Relaxed structures: amorphous Sc37Hf35Zr28 oxynitride with 12% N

A learned potential made each cell by melting and quenching, and DFT then relaxed it at 0 K.

A cell of the glass, with its volume free (Hf13N8O57Sc14Zr11), relaxed in r2SCAN+rVV10:
103
Lattice="10.7664 0 0 0 10.7664 0 0 0 10.7664" pbc="T T T"
Sc 8.399 2.547 0.174
O 3.207 7.111 0.257
Zr 7.131 5.575 0.363
O 2.177 9.761 0.42
O 9.468 5.525 0.626
O 7.976 9.709 0.584
O 10.349 8.597 0.71
O 4.001 1.738 0.818
Hf 0.634 4.402 0.786
O 5.19 5.211 1.049
Hf 2.153 0.965 1.127
Zr 3.877 8.875 1.306
N 5.518 10.224 1.428
O 7.442 3.832 1.489
Hf 9.636 10.538 1.583
Sc 3.865 3.708 1.697
O 0.912 6.153 1.795
N 7.586 6.951 1.825
Hf 9.688 7.054 1.928
O 1.825 2.845 2.01
O 8.463 1.403 2.285
Zr 6.972 8.92 2.339
O 10.144 3.521 2.398
O 0.63 0.403 2.472
O 3.222 10.755 2.639
O 5.095 8.006 2.706
O 2.299 8.351 2.812
Hf 5 0.846 2.904
O 3.427 5.247 2.882
O 5.112 2.87 3.03
Sc 5.316 6.047 3.013
N 8.897 9.527 3.194
Hf 8.217 3.574 3.309
Sc 2.132 6.533 3.52
Zr 0.682 2.509 3.75
O 10.383 7.065 3.842
Hf 1.807 9.953 4.014
N 6.265 10.316 3.994
O 6.537 4.852 4.138
Zr 8.076 0.499 4.18
O 7.215 7.704 4.532
O 7.227 2.335 4.601
O 4.355 6.861 4.747
O 1.568 1.038 4.897
O 4.336 1.384 4.88
O 9.791 1.834 4.858
O 1.013 4.079 4.892
N 9.071 4.66 4.867
Sc 9.284 8.534 5.01
Zr 5.316 3.183 5.165
Zr 5.426 8.631 5.169
O 3.342 9.505 5.288
N 0.502 9.248 5.467
O 3.614 4.266 5.575
Hf 10.67 5.867 5.563
O 1.848 6.668 5.711
Hf 7.489 5.856 5.782
O 8.598 10.385 5.982
Sc 0.056 0.321 6.348
O 9.178 7.011 6.309
Hf 9.542 3.3 6.465
O 5.891 4.641 6.643
Hf 4.274 5.956 6.554
Zr 3.946 0.642 6.716
O 6.108 7.179 6.729
Hf 1.992 8.456 6.809
O 5.586 9.987 6.756
Sc 1.988 3.841 6.85
O 5.868 1.925 6.958
O 0.423 2.19 7.203
N 0.058 4.782 7.323
O 8.225 4.684 7.389
O 3.848 7.877 7.423
O 2.2 10.479 7.399
Zr 7.287 0.404 7.463
O 3.146 2.37 7.524
O 8.499 2.067 7.665
O 3.14 5.264 8.1
Sc 6.74 3.433 8.284
O 10.116 10.486 8.268
Sc 5.687 8.225 8.457
O 1.494 8.388 8.792
N 7.233 9.642 8.81
O 4.425 0.577 8.892
Zr 9.697 5.335 9.027
Sc 0.02 1.547 9.097
O 9.064 7.259 9.23
Sc 2.816 10.021 9.294
O 5.099 3.815 9.431
Sc 3.701 2.398 9.469
O 5.839 6.508 9.593
Zr 9.085 9.217 9.551
O 7.004 1.649 9.764
O 7.96 4.247 9.759
O 1.865 1.246 9.905
Hf 4.013 5.554 9.935
O 0.765 5.757 9.935
O 4.566 9.097 10.001
O 10.354 3.309 10.121
Sc 6.028 10.696 10.305
O 9.716 0.805 10.634
Sc 1.292 7.53 10.622
O 2.721 4.118 10.743

A cell of the glass, with its volume free (Hf13N7O55Sc13Zr10), relaxed in r2SCAN+rVV10:
98
Lattice="10.6913 0 0 0 10.6913 0 0 0 10.6913" pbc="T T T"
Hf 8.217 4.445 0.084
Sc 0.429 8.334 0.243
Zr 0.401 2.297 0.297
O 6.786 3.13 0.321
Hf 5.862 7.279 0.297
Zr 8.334 10.514 0.5
Zr 4.878 3.479 0.722
N 3.758 7.115 0.755
O 0.834 6.468 0.858
O 9.902 9.472 1.309
O 3.06 4.567 1.385
Hf 3.4 9.007 1.477
O 9.495 1.441 1.673
O 5.689 5.235 1.684
O 1.517 1.38 1.948
O 0.366 3.72 1.923
N 8.619 4.815 2.035
O 7.252 10.462 2.128
O 1.551 9.259 2.217
O 4.124 2.461 2.299
O 6.197 7.74 2.267
Sc 10.527 5.625 2.397
O 4.572 10.349 2.421
Hf 0.134 0.102 2.606
Hf 3.961 6.025 2.726
Sc 2.19 3.337 2.777
Sc 9.348 2.941 3.285
Hf 7.05 5.09 3.407
Hf 6.184 9.37 3.396
N 3.579 7.932 3.47
Zr 3.943 1.084 3.789
O 0.42 6.867 3.81
N 2.628 5.009 3.98
Hf 1.659 8.445 4.176
O 10.669 9.618 4.195
O 5.206 5.502 4.302
O 10.225 1.382 4.385
O 2.422 2.348 4.564
N 7.666 3.495 4.566
O 10.424 4.109 4.633
O 8.324 6.098 4.579
O 7.878 9.582 4.816
O 2.579 10.338 4.825
O 4.973 2.494 4.87
O 5.234 10.583 4.944
O 6.167 8.029 5.169
Sc 1.091 5.55 5.295
Sc 4.289 7.359 5.513
Zr 3.824 4.074 5.568
Zr 9.536 10.502 5.654
Hf 8.091 7.635 5.803
O 2.062 7.339 5.859
Sc 0.889 2.373 5.98
Zr 8.708 4.46 6.098
O 9.854 8.537 6.312
Sc 6.306 2.299 6.383
Sc 6.413 9.868 6.496
O 7.894 0.833 6.609
O 1.97 4.083 6.679
O 4.389 5.83 6.719
Zr 3.441 10.598 6.667
O 10.4 5.91 6.9
O 4.439 8.805 7.02
O 10.047 3.196 7.165
O 7.612 6.084 7.184
O 10.464 0.649 7.266
O 2.27 1.494 7.264
O 5.379 0.662 7.435
N 4.792 3.411 7.379
Sc 0.669 7.754 7.46
O 1.88 9.35 7.523
O 7.542 3.437 7.594
O 7.535 8.626 7.573
Zr 5.615 5.16 8.151
Zr 8.857 1.618 8.385
Sc 10.675 4.611 8.493
Sc 3.078 2.981 8.629
Sc 1.265 0.151 8.821
O 3.524 10.506 8.785
O 2.061 6.929 8.879
Hf 3.519 8.435 8.941
O 5.079 7.117 9.012
Hf 8.334 7.371 8.982
O 10.156 8.285 9.131
Hf 5.35 0.425 9.498
N 7.414 0.644 9.522
O 9.443 5.731 9.592
O 1.465 4.113 9.702
O 4.166 4.639 9.703
O 9.532 3.171 9.829
O 10.173 0.651 9.904
O 1.884 1.695 9.861
O 6.962 5.842 9.936
O 4.452 2.048 10.029
O 2.098 9.25 10.391
Hf 2.484 5.737 10.494
O 7.611 8.412 10.523
O 4.918 9.297 10.519

A cell of the glass, with its volume free (Hf13N8O55Sc14Zr10), relaxed in r2SCAN+rVV10:
100
Lattice="10.7793 0 0 0 10.7793 0 0 0 10.7793" pbc="T T T"
Sc 0.61 6.074 0.104
O 6.693 0.059 0.267
O 0.966 1.043 0.282
O 10.485 7.988 0.378
Sc 8.161 3.985 0.615
Zr 5.527 1.882 0.808
Sc 3.113 3.956 0.808
Zr 8.498 7.243 0.767
O 2.338 8.363 0.856
Hf 5.351 9.417 1.082
Sc 0.022 2.546 1.448
N 6.918 5.79 1.437
O 4.037 5.763 1.463
Sc 8.313 0.154 1.586
O 7.359 8.827 1.627
Sc 0.9 9.831 1.583
O 7.393 2.219 1.664
O 4.523 3.073 1.905
O 1.759 3.229 2.072
O 1.095 5.959 2.111
O 9.451 4.015 2.233
O 5.085 0.242 2.307
Zr 2.644 7.221 2.482
O 4.707 8.064 2.459
O 9.857 9.834 2.455
O 9.214 7.043 2.64
O 9.593 1.521 2.735
O 1.395 0.612 2.944
Zr 5.599 6.247 2.972
O 1.791 8.926 3.255
Sc 10.156 5.471 3.484
Sc 8.245 8.57 3.537
Zr 8.221 2.89 3.632
O 7.588 10.633 3.654
Hf 1.954 2.488 3.897
O 6.287 2.511 4.03
O 6.9 7.189 4.243
Zr 10.007 0.251 4.321
Hf 5.742 0.473 4.261
O 3.234 6.731 4.4
O 3.686 1.431 4.472
O 5.516 4.952 4.527
Zr 2.577 10.344 4.454
O 3.125 3.963 4.62
O 8.404 4.742 4.55
N 0.484 3.754 4.654
O 9.505 9.161 4.988
O 0.238 6.555 5.064
O 4.54 9.748 5.136
N 0.966 0.927 5.431
N 8.932 1.854 5.406
Zr 1.839 5.356 5.443
Hf 4.821 3.196 5.456
Hf 7.009 5.705 5.718
Sc 3.854 7.831 6.114
O 2.112 9.192 6.079
N 5.815 1.337 6.155
Sc 10.105 7.826 6.348
Zr 10.67 2.834 6.418
O 5.622 6.92 6.676
O 6.404 3.92 6.82
O 8.346 6.811 6.822
Hf 7.564 2.169 6.971
O 2.764 6.361 6.988
O 0.991 4.447 7.193
O 3.761 3.637 7.28
Hf 1.267 10.618 7.266
Sc 5.003 0 7.449
O 10.269 9.614 7.445
O 9.052 3.828 7.546
O 6.716 9.675 7.723
O 3.127 0.602 7.869
O 4.283 8.682 8.003
O 0.723 1.705 8.075
O 8.692 1.151 8.254
O 10.411 7.035 8.326
Hf 6.262 7.851 8.337
Hf 2.436 5.003 8.496
Hf 8.934 5.625 8.5
O 6.095 1.402 8.706
Sc 5.109 3.205 8.696
O 6.923 5.964 9.022
Hf 10.247 8.84 9.345
N 1.411 9.76 9.284
Sc 7.567 10.633 9.253
O 8.117 8.347 9.544
Sc 10.222 1.354 9.552
O 4.111 4.809 9.634
O 2.096 6.737 9.559
Hf 3.026 8.539 9.696
Hf 2.633 0.806 9.849
O 3.853 2.379 10.246
O 1.489 4.313 10.235
O 5.268 7.775 10.258
O 6.338 3.652 10.396
O 9.355 10.493 10.417
N 9.322 5.57 10.504
Zr 5.598 5.704 10.649
N 3.958 10.297 10.564
O 9.536 2.704 10.697

A cell of the glass, with its volume free (Hf13N8O57Sc14Zr11), relaxed in r2SCAN+rVV10:
103
Lattice="10.8337 0 0 0 10.8337 0 0 0 10.8337" pbc="T T T"
O 5.842 1.432 0.13
Zr 3.985 8.233 0.068
O 7.542 4.13 0.228
O 5.033 6.387 0.233
O 1.424 1.663 0.258
O 0.055 7.377 0.344
N 2.104 5.123 0.362
Hf 6.888 5.999 0.842
N 10.297 10.179 0.805
O 4.307 3.725 0.864
O 5.128 9.61 0.896
O 7.627 9.928 0.876
Hf 0.284 5.536 1.163
O 9.929 2.21 1.494
Sc 0.904 8.984 1.505
Sc 8.837 0.512 1.666
Zr 5.12 2.109 1.872
O 2.9 8.061 1.86
Hf 2.784 4.29 2.111
O 7.299 7.572 2.051
Hf 1.031 1.603 2.263
O 7.226 2.205 2.336
Hf 8.614 3.679 2.256
O 9.367 5.637 2.356
O 0.752 3.758 2.575
O 6.843 4.855 2.627
Hf 6.44 9.543 2.582
O 1.662 10.507 2.647
N 2.967 2.237 2.827
O 5.229 0.339 2.875
O 4.071 5.573 2.93
O 1.41 6.024 3.027
O 10.273 8.437 3.139
O 7.966 0.046 3.485
Zr 8.704 7.242 3.612
Sc 3.491 10.326 3.573
Zr 2.963 7.213 3.703
O 4.807 8.664 3.667
O 5.277 2.881 3.849
O 10.658 0.991 3.86
N 8.936 3.224 4.299
Zr 5.57 5.003 4.272
O 7.324 8.67 4.259
Sc 0.272 9.857 4.415
Zr 7.087 2.079 4.509
Sc 0.31 4.848 4.451
O 2.043 8.834 4.639
Hf 3.375 2.41 4.966
O 9.686 6.147 5.039
O 7.084 6.25 4.962
O 4.243 6.669 5.235
N 3.415 0.415 5.335
O 1.472 3.049 5.525
O 3.923 4.327 5.48
Zr 5.741 8.025 5.532
Sc 8.003 10.104 5.507
O 6.352 0.486 5.596
Zr 10.398 1.963 5.632
N 6.593 3.76 5.842
O 1.288 5.89 5.893
O 9.802 8.977 5.885
Hf 8.322 4.81 6.171
O 0.582 0.114 6.264
O 10.201 3.968 6.409
O 8.913 0.889 6.458
Sc 2.364 9.871 6.579
N 4.319 8.977 6.694
Sc 10.554 7.194 6.75
O 7.116 8.853 6.82
O 4.354 2.265 6.897
Hf 4.891 0.287 7.024
Hf 5.023 4.124 7.187
Sc 3.53 7.121 7.261
Hf 1.245 4.372 7.374
O 1.657 8.092 7.421
O 5.564 6.346 7.48
O 8.654 6.411 7.465
Sc 9.896 10.283 7.755
O 3.127 4.798 8.059
O 3.123 0.11 8.231
O 8.066 3.909 8.243
O 0.275 5.88 8.43
Sc 6.974 7.615 8.397
O 6.209 0.914 8.501
O 0.575 3.048 8.634
O 10.343 8.541 8.775
O 0.083 0.522 9.027
O 8.114 9.684 9.121
O 5.304 3.868 9.198
Sc 9.116 5.358 9.229
Sc 1.204 7.531 9.349
O 3.222 6.986 9.352
O 5.471 8.767 9.379
Zr 7.004 2.719 9.595
Sc 1.889 0.208 9.718
Hf 3.794 5.036 10.069
Zr 6.4 10.419 10.076
O 8.546 1.556 10.206
Hf 10.467 2.232 10.189
N 8.029 6.879 10.182
O 2.128 9.177 10.464
Zr 9.191 8.741 10.566
O 10.158 4.306 10.755

A cell of the glass, with its volume free (Hf13N7O55Sc13Zr10), relaxed in r2SCAN+rVV10:
98
Lattice="10.6225 0 0 0 10.6225 0 0 0 10.6225" pbc="T T T"
O 9.832 4.568 0.239
Zr 2.751 7.501 0.23
O 9.095 1.758 0.44
Zr 5.566 4.839 0.374
Zr 2.888 2.66 0.484
O 6.714 2.953 0.51
O 7.302 7.652 0.894
Sc 10.588 0.239 0.995
O 6.523 0.005 1.374
O 3.938 0.958 1.417
O 3.728 8.971 1.406
O 8.964 9.724 1.435
O 7.543 5.106 1.464
Zr 0.709 5.471 1.5
O 9.816 6.928 1.46
O 1.484 1.443 1.551
Zr 8.516 3.278 1.611
O 4.411 3.507 1.709
O 1.938 3.891 2.04
O 5.055 6.002 2.023
O 2.554 6.528 2.002
Sc 5.609 1.862 2.106
O 0.996 9.335 2.126
Sc 6.912 6.638 2.572
Sc 2.623 10.454 2.66
O 9.995 4.047 2.803
Hf 8.026 0.175 3.002
O 9.972 0.978 3.148
N 7.479 2.24 3.12
Zr 10.343 7.991 3.088
Sc 3.569 4.664 3.234
Sc 4.006 7.708 3.219
Zr 0.908 2.598 3.363
O 0.522 6.159 3.564
O 8.523 6.764 3.917
O 5.036 1.577 4.017
O 9.066 9.291 4.048
O 3.653 9.492 4.042
N 5.834 7.459 4.17
O 1.627 0.863 4.364
O 2.694 3.284 4.357
O 5.49 4.333 4.51
O 6.806 10.148 4.55
Hf 9.715 4.956 4.691
O 3.331 6.393 4.771
Hf 6.58 2.693 4.926
O 0.808 8.656 4.891
Hf 10.54 10.527 5.049
Hf 7.458 8.162 5.131
N 0.192 3.274 5.194
Sc 4.773 10.608 5.294
Sc 5.29 6.011 5.542
O 8.774 1.023 5.671
O 8.168 3.906 5.783
O 10.415 6.255 6.055
Zr 2.181 2.418 6.158
Zr 1.739 7.237 6.15
O 6.025 1.419 6.438
N 7.432 6.641 6.616
O 8.809 9.127 6.636
O 5.86 9.185 6.741
Sc 7.39 0.016 6.834
N 3.422 0.814 6.808
Sc 9.788 2.426 6.753
N 0.507 0.479 6.995
O 3.109 8.588 6.963
O 3.685 3.537 7.089
Hf 9.284 7.247 7.395
O 4.648 6.217 7.465
O 0.52 8.314 7.649
O 0.971 3.065 7.687
O 1.764 5.816 7.67
Sc 7.592 4.731 7.779
Hf 2.291 10.322 8.017
Sc 4.726 2.03 8.106
Hf 4.815 8.117 8.06
O 6.476 3.167 8.191
Hf 10.023 9.928 8.357
O 9.009 3.188 8.483
Zr 3.303 4.91 8.507
O 9.304 5.702 8.626
N 8.211 0.162 8.827
Sc 0.2 4.368 8.97
O 8.882 8.164 9.391
O 3.344 9.009 9.38
O 5.772 0.949 9.521
O 3.149 1.012 9.532
Hf 7.595 2.027 9.5
O 6.904 5.531 9.606
O 5.819 8.893 9.668
O 4.364 3.537 9.764
O 0.686 10.315 9.788
O 1.887 4.054 10.015
O 4.093 6.252 10.008
O 1.104 6.578 10.394
Hf 8.604 6.314 10.529
Hf 7.589 9.408 10.544
Hf 4.518 10.34 10.54

A cell of the glass, with its volume free (Hf13N8O55Sc14Zr10), relaxed in r2SCAN+rVV10:
100
Lattice="10.7688 0 0 0 10.7688 0 0 0 10.7688" pbc="T T T"
Zr 2.348 0.624 0.286
Zr 2.727 3.563 0.281
O 0.583 7.208 0.367
Hf 5.711 0.836 0.583
O 4.481 4.647 0.717
Hf 9.263 6.265 0.66
Sc 7.788 9.317 0.729
N 1.143 2.276 0.928
N 9.635 10.595 0.896
O 3.296 7.08 1.033
O 6.576 2.573 1.096
O 3.861 1.934 1.231
N 7.486 5.228 1.175
O 1.782 9.704 1.188
Sc 4.022 8.858 1.584
O 9.34 2.613 1.737
O 2.107 4.762 1.824
O 6.092 8.444 1.844
O 7.28 0.19 1.961
O 10.389 5.382 2.027
O 8.675 7.656 2.066
Sc 1.598 6.853 2.258
O 4.785 10.643 2.341
Sc 0.472 3.645 2.398
Hf 7.537 3.554 2.492
Hf 6.875 6.66 2.647
Sc 9.254 0.721 2.821
Sc 3.803 4.656 3.064
O 3.03 8.387 3.236
O 0.398 8.251 3.282
Hf 4.242 1.527 3.369
O 5.047 6.23 3.357
Sc 6.503 9.862 3.526
O 5.572 3.202 3.56
O 2.765 2.95 3.664
O 0.327 0.649 3.862
O 7.731 5.144 3.858
O 8.302 2.578 4.173
O 7.347 7.843 4.229
Sc 9.375 8.032 4.21
Zr 1.613 9.614 4.242
O 8.62 10.2 4.231
N 2.514 5.861 4.296
O 0.288 3.642 4.46
O 5.749 0.776 4.589
N 2.975 0.488 4.667
Hf 3.99 7.261 4.801
O 5.254 8.992 4.9
Zr 1.524 1.949 5.042
O 10.071 6.228 4.952
Zr 9.1 4.319 5.153
Zr 6.514 2.478 5.576
Zr 1.018 5.51 5.644
O 2.852 8.652 5.756
O 0.501 9.528 5.954
Sc 4.433 10.459 6.065
Sc 6.749 8.104 6.16
O 8.842 8.614 6.21
Hf 9.432 10.604 6.185
O 5.24 6.671 6.325
O 5.199 3.815 6.414
O 7.909 1.153 6.462
O 0.132 1.306 6.598
N 7.808 3.947 6.667
O 2.501 2.57 6.811
O 10.455 4.375 6.864
O 5.429 1.359 7.094
O 1.42 6.64 7.212
O 6.033 9.602 7.413
Hf 6.311 5.265 7.463
Sc 1.851 8.804 7.459
O 7.545 6.901 7.59
O 3.338 10.182 7.854
Sc 4.315 2.788 7.969
O 8.864 10.261 8.15
Hf 1.244 1.724 8.231
Sc 8.925 8.231 8.255
Zr 7.133 0.767 8.4
Hf 9.146 3.916 8.383
O 0.194 8.363 8.722
O 4.874 4.731 8.884
Zr 4.865 9.236 9.049
O 7.459 4.714 9.13
O 2.892 7.722 9.098
O 0.098 2.965 9.177
Hf 0.967 6.465 9.199
O 8.522 2.107 9.338
O 2.892 2.155 9.448
O 5.694 2.086 9.546
O 9.943 5.565 9.488
N 0.789 0.267 9.677
O 2.295 5.068 9.72
O 5.516 7.495 9.765
N 6.604 10.275 10.019
Hf 4 6.293 10.11
O 8.933 8.117 10.323
Sc 6.217 3.986 10.475
Hf 10.075 1.646 10.734
Zr 0.12 9.272 10.726
O 4.082 10.253 10.672
